Relaxed structures from a DFT study of GaMe3 adsorbed on α-cristobalite SiO2(101) with 4.9 single silanols per nm²

They can include metastable forms and reference structures, such as a clean host or a free molecule. Learned potentials proposed many of the starting structures, and made any amorphous part.

A slab (C3GaH25O64Si32), relaxed in r2SCAN+rVV10 with the first 40 atoms held:
125
Lattice="12.8567 0 0 -2.0524 12.6918 0 0 0 29" pbc="T T F"
H 7.08 2.814 5
H 3.353 5.987 5
H -0.375 9.16 5
H 8.755 12.333 5
H 1.73 0.184 5.474
H 10.859 3.357 5.474
H 7.132 6.53 5.474
H 3.405 9.703 5.474
O 5.86 1.102 6.332
O 2.133 4.275 6.332
O 11.262 7.448 6.332
O 7.535 10.621 6.332
Si 6.589 2.542 6.355
Si 2.862 5.715 6.355
Si -0.866 8.888 6.355
Si 8.264 12.061 6.355
Si 2.254 0.294 6.843
O 9.267 0.518 6.773
Si 11.383 3.467 6.843
O 5.539 3.691 6.773
Si 7.656 6.64 6.843
O 1.812 6.864 6.773
Si 3.929 9.813 6.843
O 10.941 10.037 6.773
O 0 2.816 6.898
O 9.129 5.989 6.898
O 5.402 9.162 6.898
O 1.675 12.335 6.898
Si 5.232 0.017 7.345
O 2.383 1.84 7.29
Si 1.505 3.19 7.345
O 11.512 5.013 7.29
Si 10.634 6.363 7.345
O 7.785 8.186 7.29
Si 6.907 9.536 7.345
O 4.058 11.358 7.29
O 7.806 2.577 7.414
O 4.078 5.75 7.414
O 0.351 8.923 7.414
O 9.48 12.096 7.414
Si 9.101 1.717 7.85
Si 5.381 4.894 7.848
O 10.407 2.669 7.865
O 6.679 5.852 7.862
Si 1.651 8.062 7.85
O 2.95 9.023 7.864
Si 10.78 11.239 7.852
O -0.773 12.193 7.864
O 5.228 0.652 8.829
O 1.535 3.814 8.832
O 10.651 7.007 8.825
O 6.933 10.191 8.819
O 8.863 1.134 9.336
O 5.219 4.314 9.344
O 1.469 7.461 9.338
O 10.603 10.669 9.354
O 5.451 8.551 10.222
Si 4.586 0.467 10.293
O 0.041 2.202 10.269
Si 0.864 3.594 10.281
O 9.239 5.346 10.274
Si 10.006 6.771 10.282
Si 6.254 9.955 10.257
O 1.746 11.741 10.337
O 3.594 1.689 10.633
O -0.136 4.823 10.592
O 8.989 7.979 10.626
O 5.244 11.168 10.593
Si 9.391 1.328 10.854
Si 5.715 4.563 10.866
Si 1.958 7.679 10.866
Si 11.066 10.895 10.889
O 10.855 0.676 11.005
O 7.171 3.929 11.137
O 3.433 7.081 11.117
O 9.54 2.891 11.224
O 5.846 6.137 11.2
O 2.067 9.259 11.189
O -0.322 10.273 11.152
O -1.668 12.459 11.266
O 5.772 0.49 11.393
Si 12.368 1.124 11.358
O 2.015 3.606 11.419
Si 8.725 4.277 11.387
O 11.178 6.807 11.398
Si 4.975 7.485 11.353
O 7.409 9.955 11.389
Si 1.228 10.617 11.376
Si 5.018 12.286 11.745
O 8.363 0.561 11.846
Si 3.381 2.823 11.781
O 4.641 3.836 11.825
Si -0.365 5.93 11.754
O 0.918 6.914 11.836
Si 8.742 9.116 11.755
O 10.008 10.12 11.835
O 12.5 1.827 12.815
O 5.193 8.15 12.824
O 8.957 4.899 12.87
O 1.463 11.166 12.911
O 3.163 2.17 13.247
H 9.869 4.892 13.192
O -0.716 5.193 13.161
H 6.09 8.091 13.18
O 8.388 8.443 13.194
H 2.388 11.297 13.181
O 4.614 11.568 13.152
H -0.298 4.342 13.334
H 5.036 10.733 13.378
H -0.006 1.275 13.53
H 8.95 7.734 13.52
H -0.935 8.891 13.497
H 3.94 1.937 13.758
H -1.877 11.937 14.042
H 1.572 0.378 14.115
H 0.489 8.216 14.309
C -0.333 8.927 14.408
C -1 12.248 14.616
Ga 0.291 10.755 14.795
H -0.965 8.585 15.233
H -1.331 12.594 15.599
H 2.671 10.318 15.696
H 2.312 12.051 15.764
C 1.89 11.053 15.908
H 1.644 10.962 16.969

A slab (C3GaH25O64Si32), relaxed in r2SCAN+rVV10 with the first 40 atoms held:
125
Lattice="12.8567 0 0 -2.0524 12.6918 0 0 0 29" pbc="T T F"
H 7.08 2.814 5
H 3.353 5.987 5
H -0.375 9.16 5
H 8.755 12.333 5
H 1.73 0.184 5.474
H 10.859 3.357 5.474
H 7.132 6.53 5.474
H 3.405 9.703 5.474
O 5.86 1.102 6.332
O 2.133 4.275 6.332
O 11.262 7.448 6.332
O 7.535 10.621 6.332
Si 6.589 2.542 6.355
Si 2.862 5.715 6.355
Si -0.866 8.888 6.355
Si 8.264 12.061 6.355
Si 2.254 0.294 6.843
O 9.267 0.518 6.773
Si 11.383 3.467 6.843
O 5.539 3.691 6.773
Si 7.656 6.64 6.843
O 1.812 6.864 6.773
Si 3.929 9.813 6.843
O 10.941 10.037 6.773
O 0 2.816 6.898
O 9.129 5.989 6.898
O 5.402 9.162 6.898
O 1.675 12.335 6.898
Si 5.232 0.017 7.345
O 2.383 1.84 7.29
Si 1.505 3.19 7.345
O 11.512 5.013 7.29
Si 10.634 6.363 7.345
O 7.785 8.186 7.29
Si 6.907 9.536 7.345
O 4.058 11.358 7.29
O 7.806 2.577 7.414
O 4.078 5.75 7.414
O 0.351 8.923 7.414
O 9.48 12.096 7.414
Si 9.101 1.717 7.85
Si 5.381 4.894 7.848
O 10.407 2.669 7.865
O 6.679 5.852 7.862
Si 1.651 8.062 7.85
O 2.95 9.023 7.864
Si 10.78 11.239 7.852
O -0.773 12.193 7.864
O 5.229 0.652 8.829
O 1.535 3.814 8.832
O 10.651 7.007 8.825
O 6.934 10.19 8.819
O 8.864 1.133 9.336
O 5.219 4.314 9.344
O 1.469 7.46 9.338
O 10.603 10.669 9.354
O 5.452 8.551 10.222
Si 4.587 0.467 10.294
O 0.042 2.202 10.269
Si 0.865 3.595 10.281
O 9.24 5.346 10.275
Si 10.007 6.771 10.283
Si 6.255 9.955 10.257
O 1.747 11.742 10.338
O 3.595 1.689 10.633
O -0.135 4.823 10.592
O 8.99 7.979 10.627
O 5.245 11.168 10.594
Si 9.392 1.327 10.854
Si 5.716 4.563 10.866
Si 1.959 7.679 10.866
Si 11.067 10.895 10.889
O 10.857 0.675 11.005
O 7.172 3.928 11.136
O 3.434 7.081 11.117
O 9.542 2.891 11.223
O 5.848 6.136 11.2
O 2.069 9.259 11.188
O -0.321 10.272 11.15
O -1.666 12.459 11.265
O 5.774 0.491 11.393
Si 12.369 1.124 11.357
O 2.016 3.606 11.419
Si 8.726 4.276 11.388
O 11.18 6.808 11.398
Si 4.976 7.485 11.352
O 7.41 9.954 11.389
Si 1.229 10.616 11.376
Si 5.02 12.286 11.745
O 8.364 0.56 11.846
Si 3.382 2.823 11.781
O 4.642 3.836 11.826
Si -0.364 5.931 11.754
O 0.919 6.914 11.836
Si 8.744 9.117 11.756
O 10.009 10.121 11.835
O 12.501 1.826 12.815
O 5.194 8.148 12.824
O 8.957 4.897 12.871
O 1.463 11.163 12.912
O 3.164 2.17 13.247
H 9.869 4.891 13.193
O -0.716 5.194 13.161
H 6.091 8.089 13.181
O 8.391 8.446 13.195
H 2.387 11.296 13.182
O 4.615 11.569 13.152
H -0.298 4.343 13.335
H 5.038 10.734 13.379
H -0.005 1.274 13.53
H 8.958 7.743 13.526
H -0.937 8.891 13.49
H 3.941 1.943 13.761
H -1.876 11.936 14.041
H 1.573 0.376 14.119
H 0.477 8.208 14.312
C -0.341 8.924 14.404
C -1 12.245 14.617
Ga 0.289 10.749 14.795
H -0.981 8.587 15.225
H -1.332 12.589 15.6
H 2.666 10.304 15.701
H 2.314 12.039 15.763
C 1.887 11.043 15.91
H 1.639 10.956 16.97

A slab (C3GaH25O64Si32), relaxed in r2SCAN+rVV10 with the first 40 atoms held:
125
Lattice="12.8567 0 0 -2.0524 12.6918 0 0 0 29" pbc="T T F"
H 7.08 2.814 5
H 3.353 5.987 5
H -0.375 9.16 5
H 8.755 12.333 5
H 1.73 0.184 5.474
H 10.859 3.357 5.474
H 7.132 6.53 5.474
H 3.405 9.703 5.474
O 5.86 1.102 6.332
O 2.133 4.275 6.332
O 11.262 7.448 6.332
O 7.535 10.621 6.332
Si 6.589 2.542 6.355
Si 2.862 5.715 6.355
Si -0.866 8.888 6.355
Si 8.264 12.061 6.355
Si 2.254 0.294 6.843
O 9.267 0.518 6.773
Si 11.383 3.467 6.843
O 5.539 3.691 6.773
Si 7.656 6.64 6.843
O 1.812 6.864 6.773
Si 3.929 9.813 6.843
O 10.941 10.037 6.773
O 0 2.816 6.898
O 9.129 5.989 6.898
O 5.402 9.162 6.898
O 1.675 12.335 6.898
Si 5.232 0.017 7.345
O 2.383 1.84 7.29
Si 1.505 3.19 7.345
O 11.512 5.013 7.29
Si 10.634 6.363 7.345
O 7.785 8.186 7.29
Si 6.907 9.536 7.345
O 4.058 11.358 7.29
O 7.806 2.577 7.414
O 4.078 5.75 7.414
O 0.351 8.923 7.414
O 9.48 12.096 7.414
Si 9.101 1.717 7.85
Si 5.381 4.894 7.848
O 10.407 2.669 7.865
O 6.679 5.852 7.862
Si 1.651 8.062 7.85
O 2.95 9.023 7.864
Si 10.78 11.239 7.852
O -0.773 12.193 7.864
O 5.228 0.651 8.83
O 1.535 3.814 8.832
O 10.651 7.007 8.825
O 6.934 10.19 8.819
O 8.863 1.133 9.336
O 5.219 4.314 9.344
O 1.468 7.46 9.338
O 10.601 10.669 9.353
O 5.451 8.55 10.221
Si 4.587 0.466 10.295
O 0.042 2.201 10.268
Si 0.865 3.594 10.281
O 9.239 5.346 10.274
Si 10.006 6.771 10.282
Si 6.254 9.954 10.257
O 1.746 11.741 10.342
O 3.595 1.689 10.634
O -0.136 4.822 10.592
O 8.989 7.979 10.627
O 5.244 11.168 10.593
Si 9.392 1.327 10.853
Si 5.715 4.563 10.866
Si 1.958 7.678 10.866
Si 11.066 10.895 10.888
O 10.856 0.675 11.004
O 7.171 3.928 11.137
O 3.433 7.08 11.116
O -0.323 10.27 11.148
O 9.541 2.89 11.223
O 5.847 6.136 11.2
O 2.067 9.258 11.189
O -1.666 12.458 11.265
O 5.774 0.49 11.394
Si 12.369 1.123 11.357
O 2.016 3.606 11.418
Si 8.726 4.276 11.387
O 11.179 6.807 11.398
Si 4.975 7.485 11.352
O 7.409 9.953 11.39
Si 1.227 10.614 11.377
Si 5.02 12.285 11.745
O 8.364 0.56 11.846
Si 3.381 2.822 11.781
O 4.641 3.835 11.826
Si -0.365 5.93 11.754
O 0.919 6.912 11.836
Si 8.743 9.116 11.756
O 10.008 10.121 11.835
O 12.5 1.826 12.814
O 5.193 8.149 12.823
O 8.957 4.897 12.87
O 1.455 11.158 12.915
O 3.162 2.17 13.247
H 9.87 4.892 13.192
O -0.716 5.192 13.161
H 6.089 8.088 13.181
O 8.391 8.445 13.195
H 2.378 11.292 13.189
O 4.617 11.566 13.152
H -0.299 4.34 13.334
H 5.038 10.729 13.375
H -0.009 1.273 13.53
H 8.959 7.743 13.526
H -0.95 8.882 13.471
H 3.939 1.941 13.761
H -1.893 11.932 14.037
H 1.563 0.364 14.111
H 0.455 8.196 14.306
C -0.362 8.914 14.391
C -1.015 12.237 14.611
Ga 0.268 10.736 14.791
H -1.011 8.577 15.206
H -1.343 12.585 15.593
H 2.641 10.288 15.703
H 2.281 12.02 15.792
C 1.859 11.02 15.919
H 1.604 10.914 16.976
